Relaxed structures from a DFT study of gaseous Rh(OH)2; name: dihydroxorhodium

They can include metastable forms and fragments. An ion may have rearranged or come apart. Learned potentials proposed many of the starting structures.

The neutral form of Rh(OH)2 (2 H, 2 O and 1 Rh atoms, quartet), relaxed in ωB97X-D3(BJ):
5
pbc="F F F"
Rh -0.159 0.239 -0.108
O -1.275 -0.966 -1.015
H -1.48 -1.862 -0.74
O 0.997 1.381 0.828
H 1.918 1.207 1.035

The cation of Rh(OH)2 (2 H, 2 O and 1 Rh atoms, charge +1, singlet), relaxed in ωB97X-D3(BJ):
5
pbc="F F F"
Rh -0.444 0.452 0.142
O -1.262 -1.056 -0.294
H -1.257 -1.411 -1.202
O 1.177 1.141 0.321
H 1.786 0.873 1.033

The anion of Rh(OH)2 (2 H, 2 O and 1 Rh atoms, charge -1, triplet), relaxed in ωB97X-D3(BJ):
5
pbc="F F F"
Rh 0.033 -0.001 -0.004
O 0.095 -1.448 1.335
H -0.001 -2.322 0.953
O -0.048 1.449 -1.338
H -0.079 2.323 -0.946
